Relaxed structures from a DFT study of a Si dangling bond (backed by two Ge and one O) near the interface of HfO2/SiO2 on Si0.75Ge0.25(001) strained to Si

They can include metastable forms and reference structures, such as a clean host or a free molecule. Learned potentials proposed many of the starting structures, and made any amorphous part.

A reaction's end (Ge22H6Hf33O130Si100), relaxed in HSE06:
291
Lattice="10.8885 0 0 0 10.8885 0 1.0626 -0.3853 38.1647" pbc="T T T"
O 2.852 2.733 0.104
H 5.748 10.883 0.138
Si 4.041 3.844 0.245
O 8.278 8.152 0.151
Si 3.99 9.326 0.246
Si 9.462 9.263 0.223
Si 1.59 1.734 0.34
Si 1.917 6.987 0.324
Si 7.196 6.975 0.411
Si 7.54 1.844 0.511
Si 9.161 3.597 0.516
H 5.561 0.055 0.863
Ge 2.806 0.03 1.541
Si 0.201 8.107 1.532
Si 8.506 0.052 1.649
Si 5.681 2.777 1.628
Ge 5.546 8.153 1.615
Si 3.041 5.472 1.658
Ge 0.066 2.741 1.784
Ge 8.29 5.395 1.763
Si 4.277 1.364 2.939
Ge 1.541 4.191 3.026
Si 9.781 6.782 3.002
Si 1.497 9.502 2.975
Ge 6.993 9.592 2.959
Si 4.309 6.787 3.112
Si 9.756 1.281 3.19
Si 6.9 4.09 3.155
Si 5.595 0.028 4.369
Ge 2.92 2.717 4.371
Si 8.333 2.705 4.433
Si 2.894 8.187 4.372
Ge 8.372 8.156 4.364
Si 0.183 5.494 4.454
Si 5.629 5.468 4.524
Si 0.246 10.828 4.478
Si 6.958 1.355 5.748
Si 1.574 1.351 5.813
Si 4.244 4.095 5.791
Si 9.717 4.083 5.791
Si 1.552 6.844 5.761
Si 7.018 6.823 5.837
Si 4.269 9.537 5.768
Si 9.723 9.512 5.78
Ge 8.339 -0.002 7.138
Ge 5.598 2.705 7.144
Si 2.954 0.029 7.169
Si 11.083 2.72 7.163
Ge 2.89 5.472 7.165
Si 8.392 5.464 7.175
Ge 11.052 8.138 7.172
Si 5.636 8.189 7.171
Si 9.721 1.362 8.527
Si 1.527 4.094 8.549
Ge 6.983 4.109 8.542
Si 4.3 6.811 8.547
Ge 1.554 9.557 8.543
Si 4.278 1.36 8.588
Si 9.707 6.789 8.601
Si 6.992 9.528 8.562
Si 5.677 0.02 9.932
Si 11.02 -0.007 9.908
Si 2.933 2.785 9.898
Si 11.081 5.438 9.948
Si 5.615 5.46 9.941
Si 8.345 8.176 9.939
Ge 8.344 2.691 9.95
Ge 2.947 8.166 9.957
Si 1.536 1.387 11.125
Si 9.688 4.106 11.283
Si 1.546 6.796 11.326
Si 6.968 6.821 11.279
Si 9.68 9.535 11.347
Si 4.36 9.553 11.286
Si 6.985 1.333 11.396
Si 4.293 4.105 11.353
Ge 2.944 0.1 12.501
Ge 11.042 2.648 12.54
Si 2.966 5.529 12.698
Ge 8.317 5.469 12.685
Ge 5.67 8.181 12.745
Si 11.08 8.171 12.674
Si 8.323 -0.035 12.793
Si 5.644 2.723 12.755
Ge 1.551 4.065 13.875
Si 1.631 9.585 13.866
Si 4.272 1.322 14.069
Si 9.752 1.307 14.06
Si 6.968 4.095 14.149
Si 9.726 6.842 14.069
Si 4.226 6.902 14.184
Ge 7.023 9.511 14.344
Si 2.626 2.494 15.223
Si 10.897 5.2 15.216
Si 0.534 0.167 15.288
Si 8.691 2.958 15.308
Si 3.246 8.762 15.339
Si 5.832 5.749 15.444
Si 5.041 10.407 15.385
Si 8.242 7.823 15.625
O 1.553 1.368 15.72
O 9.793 4.093 15.772
O 7.054 6.741 15.878
H 0.767 5.805 16.33
O 8.155 2.194 16.65
O 3.047 3.289 16.572
O 11.185 10.241 16.696
H 5.277 -0.054 16.793
O 2.469 8.649 16.812
O 5.121 5.39 16.865
O 8.892 8.06 17.119
Si 1.272 9.362 17.667
Si 2.582 3.375 18.115
O 6.465 3.532 18.06
Si 7.855 2.709 18.152
O 1.063 3.977 18.231
O 10.038 5.91 18.167
Si 5.309 4.639 18.273
Si 9.787 7.496 18.357
O 11.216 8.25 18.364
O 9.219 3.47 18.63
O 2.663 1.901 18.744
O 3.819 4.21 18.779
Si 10.497 4.484 18.804
O 1.956 10.262 18.824
O 7.468 1.49 19.114
O 5.938 5.562 19.446
Si 2.053 0.749 19.676
O 9.018 7.745 19.79
O 11.438 1.252 20.047
O 6.657 10.072 20.133
Si 7.524 0.543 20.407
O 10.709 4.709 20.377
O 9.114 0.247 20.614
O 2.915 0.572 21.023
Si 6.374 5.183 20.961
Si 10.38 1.021 21.217
O 7.814 4.529 21.245
Si 9.193 7.981 21.386
Hf 5.992 8.792 21.456
O 5.269 4.161 21.595
O 6.369 6.655 21.662
O 7.058 1.209 21.793
O 3.239 5.76 21.832
O 10.353 8.939 21.779
Hf 9.703 4.455 21.988
O 4.148 8.227 22.041
O 10.025 2.405 22.059
O 9.311 6.567 22.23
O 7.846 8.552 22.2
O 2.846 3.147 22.331
O 1.553 7.706 22.314
Si 3.879 4.37 22.355
O 11.037 0.273 22.497
Si 3.012 7.19 22.534
O 5.41 10.254 22.738
Hf 3.13 1.034 22.932
O 11.27 4.8 23.309
Hf 0.696 9.235 23.293
O 2.592 9.959 23.445
Hf 7.571 6.631 23.485
Hf 6.574 0.845 23.684
O 4.885 1.932 23.734
O 1.58 1.817 23.879
O 3.834 4.601 24.009
O 6.464 5.006 23.986
Hf 10.432 1.541 24.112
O 8.848 4.861 24.106
O 8.401 1.98 24.163
O 3.345 7.211 24.206
O 5.875 7.604 24.206
Hf 1.838 3.828 24.335
Hf 4.44 9.193 24.289
O 11.457 7.827 24.823
Hf 10.419 6.031 24.887
O 8.722 7.436 24.942
O 10.638 10.61 24.897
O 6.217 10.151 25.055
O 3.71 0.326 25.232
Hf 7.492 3.605 25.176
Hf 5.037 5.915 25.151
O 11.002 3.06 25.42
O 1.371 5.482 25.613
O 6.569 1.674 25.686
Hf 4.533 2.183 25.868
O 2.71 3.003 26.051
O 5.579 4.004 26.093
Hf 2.152 7.313 26.17
O 3.706 8.769 26.188
O 6.694 6.264 26.489
O 3.75 6.023 26.668
O 8.607 9.763 26.681
O 9.784 5.994 26.764
Hf 6.824 -0.25 26.916
Hf 8.299 7.576 26.942
O 1.458 0.767 27.02
O 1.281 9.116 27.035
Hf 10.527 10.422 26.951
O 7.983 3.75 27.07
Hf 3.02 10.464 27.075
O 9.931 1.45 27.205
Hf 0.938 2.706 27.32
O 4.692 0.894 27.51
O 6.505 8.819 27.727
Hf 6.51 4.915 28.058
O 1.938 6.894 28.227
O 9.975 7.93 28.179
O 7.261 1.134 28.343
O 10.387 3.909 28.356
Hf 8.873 2.495 28.537
O 2.243 3.782 28.478
O 4.909 3.675 28.633
Hf 3.378 5.466 28.651
O 8.025 6.17 28.704
Hf 9.958 5.854 28.904
O 5.217 6.394 29.006
O 2.776 9.707 29.038
O 10.624 10.323 29.031
Hf 0.833 8.505 29.137
Hf 5.597 1.876 29.363
O 0.93 1.863 29.518
O 7.299 3.46 29.569
Hf 5.771 8.329 29.559
O 5.406 10.476 29.813
O 3.735 1.499 30.061
O 11.065 6.934 30.272
O 9.274 1.869 30.425
Hf 2.365 2.965 30.358
O 2.902 5.102 30.535
O 7.383 8.213 30.542
Hf 10.899 0.482 30.74
Hf 3.612 10.355 30.689
O 9.546 4.65 30.898
O 0.909 9.352 31.045
O 4.42 8.476 31.07
O 5.858 2.49 31.406
Hf 7.933 3.235 31.556
O 1.952 0.834 31.763
O 1.07 3.684 31.809
Si 10.591 4.496 32.108
Si 7.72 8.402 32.107
O 3.515 3.379 32.223
O 7.08 4.917 32.244
Hf 11.167 7.863 32.306
O 9.887 0.09 32.432
O 2.404 7.209 32.431
O 9.179 7.839 32.362
O 7.474 9.944 32.495
Hf 2.523 5.181 32.613
Si 4.834 2.59 32.676
O 7.821 1.699 32.785
O 11.249 5.807 32.763
O 6.515 7.583 32.922
O 3.218 9.83 32.874
O 4.255 1.11 33.039
Si 8.422 0.244 33.086
O 4.74 5.945 33.106
Hf 4.059 7.943 33.142
Si 2.747 0.465 33.154
O 9.783 3.586 33.215
Si 6.388 5.934 33.253
O 5.434 3.295 34.017
O 11.189 8.711 34.101
O 1.922 0.779 34.466
O 2.436 5.18 34.572
O 8.284 0.077 34.71
O 7.198 5.834 34.664
Si 9.999 3.442 34.873
O 3.428 7.571 34.997
O 11.514 2.879 35.229
O 8.79 2.532 35.387
O 9.657 4.918 35.414
O 9.262 7.462 35.414
O 3.493 2.512 35.498
Si 5.116 2.776 35.546
Si 10.76 8.128 35.533
Si 1.957 1.948 35.596
Si 8.499 6.051 35.621
Si 2.436 6.416 35.609
Si 7.832 1.261 35.707
O 6.215 1.561 35.683
O 11.826 6.968 35.879
O 5.434 3.764 36.805
O 10.817 9.184 36.795
O 1.855 1.256 37.054
O 2.795 5.806 37.078
O 7.887 5.957 37.119
H 5.6 9.411 37.113
O 8.204 0.833 37.207
H 10.71 3.649 37.36
O 3.9 7.86 38.03

A reaction's end (Ge22H6Hf33O130Si100), relaxed in HSE06:
291
Lattice="10.8885 0 0 0 10.8885 0 1.0626 -0.3853 38.1647" pbc="T T T"
O 2.842 2.752 0.109
Si 4.045 3.848 0.24
O 8.309 8.131 0.159
Si 9.475 9.26 0.218
Si 1.593 1.737 0.344
Si 1.995 7.057 0.303
Si 4.062 9.382 0.31
Si 7.201 6.978 0.417
Si 7.495 1.795 0.51
Si 9.13 3.559 0.512
Si 0.242 8.131 1.515
Ge 2.819 0.05 1.567
Si 8.511 0.042 1.647
Si 5.671 2.766 1.629
Si 3.065 5.5 1.643
Ge 5.583 8.171 1.651
Ge 0.06 2.744 1.778
Ge 8.295 5.383 1.751
Si 4.291 1.368 2.955
Ge 1.552 4.207 3.002
Si 9.806 6.782 2.972
Si 1.511 9.513 2.988
Ge 7.015 9.609 2.982
Si 6.907 4.084 3.15
Si 4.327 6.793 3.124
Si 9.759 1.282 3.186
Si 5.608 0.035 4.385
Ge 2.925 2.732 4.364
Si 8.341 2.706 4.433
Si 0.196 5.5 4.442
Si 2.906 8.191 4.378
Ge 8.398 8.152 4.355
Si 5.643 5.464 4.527
Si 0.251 10.835 4.482
Si 1.582 1.362 5.81
Si 6.97 1.362 5.758
Si 4.25 4.098 5.792
Si 9.728 4.089 5.784
Si 1.56 6.847 5.759
Si 7.036 6.824 5.83
Si 4.279 9.541 5.774
Si 9.734 9.512 5.782
Ge 8.349 -0.002 7.14
Ge 5.605 2.711 7.148
Si 2.961 0.038 7.167
Si 0.203 2.727 7.162
Ge 2.898 5.476 7.165
Si 8.405 5.466 7.173
Ge 11.063 8.14 7.174
Si 5.651 8.189 7.168
Si 9.731 1.365 8.527
Si 1.535 4.098 8.55
Ge 6.993 4.115 8.541
Si 4.311 6.815 8.545
Ge 1.564 9.563 8.543
Si 4.285 1.364 8.589
Si 9.717 6.791 8.602
Si 7.001 9.53 8.563
Si 5.684 0.022 9.932
Si 11.029 -0.003 9.908
Ge 8.352 2.694 9.949
Si 2.94 2.789 9.899
Si 11.089 5.441 9.949
Si 5.624 5.464 9.942
Si 8.354 8.178 9.94
Ge 2.957 8.171 9.955
Si 1.544 1.391 11.126
Si 9.695 4.109 11.282
Si 1.555 6.8 11.324
Si 6.976 6.825 11.281
Si 9.688 9.538 11.347
Si 4.369 9.557 11.287
Si 6.993 1.336 11.395
Si 4.301 4.109 11.353
Ge 2.951 0.103 12.502
Ge 11.048 2.65 12.541
Si 2.974 5.532 12.697
Ge 8.324 5.472 12.685
Ge 5.677 8.184 12.745
Si 11.087 8.174 12.674
Si 8.329 -0.032 12.792
Si 5.65 2.726 12.755
Ge 1.558 4.068 13.874
Si 1.638 9.588 13.865
Si 4.279 1.325 14.07
Si 9.758 1.309 14.06
Si 6.974 4.098 14.149
Si 9.733 6.845 14.069
Si 4.232 6.905 14.184
Ge 7.029 9.514 14.344
Si 2.631 2.496 15.223
Si 10.903 5.203 15.217
Si 0.54 0.169 15.287
Si 8.696 2.96 15.308
Si 3.252 8.765 15.34
Si 5.837 5.751 15.444
Si 5.047 10.409 15.386
Si 8.247 7.825 15.624
O 1.559 1.369 15.719
O 9.799 4.095 15.771
O 7.059 6.743 15.876
H 0.773 5.806 16.331
O 8.16 2.195 16.649
O 3.049 3.292 16.573
O 11.189 10.242 16.694
H 5.284 -0.052 16.794
O 2.473 8.651 16.812
O 5.124 5.393 16.865
O 8.896 8.062 17.118
Si 1.275 9.363 17.667
Si 2.583 3.376 18.116
O 6.468 3.535 18.056
Si 7.857 2.711 18.151
O 1.065 3.979 18.233
O 10.041 5.911 18.166
Si 5.312 4.64 18.272
Si 9.79 7.498 18.357
O 11.219 8.251 18.364
O 9.22 3.471 18.63
O 2.663 1.902 18.743
O 3.822 4.21 18.778
Si 10.498 4.486 18.805
O 1.958 10.264 18.824
O 7.467 1.492 19.112
O 5.94 5.561 19.447
Si 2.053 0.751 19.676
O 9.018 7.745 19.789
O 11.437 1.253 20.045
O 6.657 10.072 20.13
Si 7.523 0.543 20.404
O 10.708 4.711 20.378
O 9.114 0.248 20.611
O 2.914 0.573 21.023
Si 6.372 5.182 20.963
Si 10.38 1.021 21.216
O 7.811 4.528 21.246
Si 9.19 7.981 21.386
Hf 5.989 8.792 21.453
O 5.265 4.16 21.595
O 6.366 6.654 21.662
O 7.056 1.209 21.79
O 3.237 5.759 21.831
O 10.349 8.939 21.779
Hf 9.701 4.455 21.989
O 4.146 8.226 22.042
O 10.024 2.405 22.058
O 9.307 6.567 22.229
O 7.842 8.552 22.198
O 2.842 3.147 22.331
O 1.551 7.706 22.311
Si 3.875 4.369 22.355
O 11.037 0.274 22.495
Si 3.009 7.189 22.533
O 5.409 10.253 22.734
Hf 3.125 1.034 22.933
O 11.266 4.801 23.31
Hf 0.692 9.233 23.292
O 2.589 9.958 23.443
Hf 7.567 6.63 23.486
Hf 6.57 0.846 23.68
O 4.881 1.932 23.73
O 1.576 1.818 23.881
O 3.83 4.599 24.01
O 6.461 5.005 23.988
Hf 10.428 1.541 24.111
O 8.844 4.861 24.106
O 8.397 1.981 24.161
O 3.341 7.209 24.204
O 5.872 7.603 24.208
Hf 1.833 3.828 24.337
Hf 4.438 9.191 24.285
O 11.453 7.825 24.821
Hf 10.415 6.029 24.89
O 8.717 7.434 24.944
O 10.632 10.609 24.893
O 6.213 10.152 25.05
O 3.705 0.328 25.227
Hf 7.488 3.604 25.177
Hf 5.033 5.914 25.152
O 10.996 3.061 25.42
O 1.367 5.481 25.615
O 6.564 1.674 25.684
Hf 4.527 2.185 25.864
O 2.704 3.003 26.052
O 5.574 4.003 26.093
Hf 2.148 7.312 26.169
O 3.7 8.77 26.183
O 6.689 6.264 26.493
O 3.746 6.023 26.669
O 8.602 9.758 26.681
O 9.779 5.992 26.767
Hf 6.821 -0.251 26.911
Hf 8.294 7.573 26.945
Hf 10.521 10.423 26.947
O 1.451 0.768 27.018
O 1.274 9.116 27.031
O 7.975 3.749 27.072
Hf 3.014 10.466 27.069
O 9.921 1.45 27.201
Hf 0.931 2.706 27.322
O 4.683 0.897 27.506
O 6.492 8.822 27.722
Hf 6.503 4.915 28.063
O 1.935 6.895 28.224
O 9.969 7.925 28.183
O 7.252 1.134 28.339
O 10.377 3.908 28.361
Hf 8.864 2.493 28.535
O 2.234 3.782 28.481
O 4.901 3.68 28.636
Hf 3.374 5.464 28.653
O 8.021 6.165 28.71
Hf 9.954 5.853 28.91
O 5.211 6.399 29.011
O 2.775 9.7 29.029
O 10.617 10.321 29.025
Hf 0.828 8.503 29.132
Hf 5.586 1.872 29.361
O 0.914 1.865 29.512
O 7.291 3.456 29.571
Hf 5.764 8.338 29.556
O 5.394 10.485 29.81
O 3.719 1.502 30.058
O 11.07 6.93 30.271
O 9.261 1.86 30.424
Hf 2.348 2.967 30.364
O 2.888 5.104 30.536
O 7.394 8.237 30.514
Hf 10.885 0.481 30.734
Hf 3.595 10.361 30.683
O 9.539 4.64 30.921
O 0.91 9.357 31.035
O 4.428 8.492 31.081
O 5.853 2.47 31.406
Hf 7.927 3.223 31.557
O 1.925 0.861 31.756
O 1.064 3.685 31.825
Si 10.584 4.491 32.133
Si 7.733 8.396 32.082
O 3.515 3.386 32.217
O 7.062 4.893 32.249
O 9.193 7.842 32.336
Hf 11.182 7.863 32.301
O 9.883 0.083 32.435
O 2.408 7.216 32.431
O 7.472 9.932 32.498
Hf 2.524 5.192 32.617
Si 4.823 2.582 32.67
O 7.82 1.691 32.795
O 11.246 5.809 32.774
O 3.162 9.833 32.842
O 6.537 7.561 32.882
O 4.232 1.104 33.03
Si 8.419 0.234 33.089
Si 2.718 0.47 33.141
O 4.734 5.961 33.116
O 9.778 3.579 33.242
Si 6.383 5.929 33.246
Hf 4.069 7.969 33.15
O 5.421 3.287 34.012
O 11.183 8.7 34.102
H 5.62 9.579 34.355
O 1.906 0.778 34.465
O 2.435 5.18 34.58
O 8.267 0.053 34.713
O 7.183 5.834 34.664
Si 9.983 3.422 34.9
H 5.166 9.324 34.902
O 3.396 7.591 34.99
O 11.506 2.873 35.25
O 8.794 2.487 35.428
O 9.623 4.894 35.444
O 9.252 7.45 35.411
O 3.484 2.508 35.5
Si 5.107 2.767 35.539
Si 10.75 8.115 35.531
Si 1.95 1.94 35.602
Si 8.48 6.046 35.628
Si 2.426 6.424 35.604
Si 7.809 1.226 35.722
O 6.196 1.544 35.665
O 11.808 6.95 35.886
O 5.439 3.752 36.798
O 10.811 9.181 36.787
O 1.863 1.238 37.057
O 2.833 5.859 37.076
O 7.86 5.979 37.126
O 8.115 0.767 37.229
H 5.783 9.578 37.276
H 10.681 3.607 37.356
O 4.011 7.908 37.987
